Relaxed surfaces of BaSrSn (Pnma)

Miller indices refer to the conventional cell with roughly a = 8.6 Å, b = 5.5 Å, c = 10.3 Å. A slab's termination, or an adsorbate's site, needn't be the most stable one. Unless it was free, the lattice is the bulk crystal's, which may come from another functional.

A (100) slab (8 Ba, 8 Sn and 8 Sr atoms), relaxed in r2SCAN:
24
Lattice="5.4837 0 0 0 10.1534 0 0 0 33.3008" pbc="T T F"
Ba 1.371 1.852 8.231
Sr 1.371 5.993 8.856
Sn 4.113 3.86 9.573
Sn 1.371 9.024 10.198
Sr 4.113 0.583 10.879
Ba 4.113 6.809 11.852
Ba 1.371 3.179 12.399
Sr 1.371 9.321 13.555
Sn 4.113 1.079 14.316
Sn 1.371 6.075 14.511
Sr 4.113 4.308 15.349
Ba 4.113 8.311 16.452
Ba 1.371 1.842 16.848
Sr 1.371 5.845 17.952
Sn 4.113 4.078 18.789
Sn 1.371 9.074 18.985
Sr 4.113 0.832 19.746
Ba 4.113 6.975 20.902
Ba 1.371 3.344 21.448
Sr 1.371 9.57 22.422
Sn 4.113 1.13 23.103
Sn 1.371 6.294 23.728
Sr 4.113 4.16 24.445
Ba 4.113 8.301 25.07

A (101) slab (8 Ba, 8 Sn and 8 Sr atoms), relaxed in r2SCAN:
24
Lattice="5.4837 0 0 0 13.538 0 0 0 27.1235" pbc="T T F"
Ba 4.113 2.762 7.719
Sn 1.371 0.367 8.327
Ba 1.371 10.522 8.402
Sr 4.113 7.008 8.533
Sn 1.371 5.287 9.157
Sr 4.113 13.047 9.909
Sn 4.113 9.756 10.807
Sr 1.371 2.385 10.883
Sr 1.371 7.846 11.429
Ba 4.113 5.013 12.098
Ba 1.371 12.175 12.654
Sn 4.113 1.434 12.775
Sn 1.371 6.181 14.348
Ba 4.113 8.978 14.469
Ba 1.371 2.602 15.025
Sr 4.113 13.307 15.695
Sr 4.113 5.23 16.241
Sn 1.371 11.397 16.316
Sr 1.371 8.106 17.215
Sn 4.113 2.328 17.967
Sr 1.371 0.607 18.591
Ba 4.113 10.631 18.722
Sn 4.113 7.247 18.797
Ba 1.371 4.853 19.404
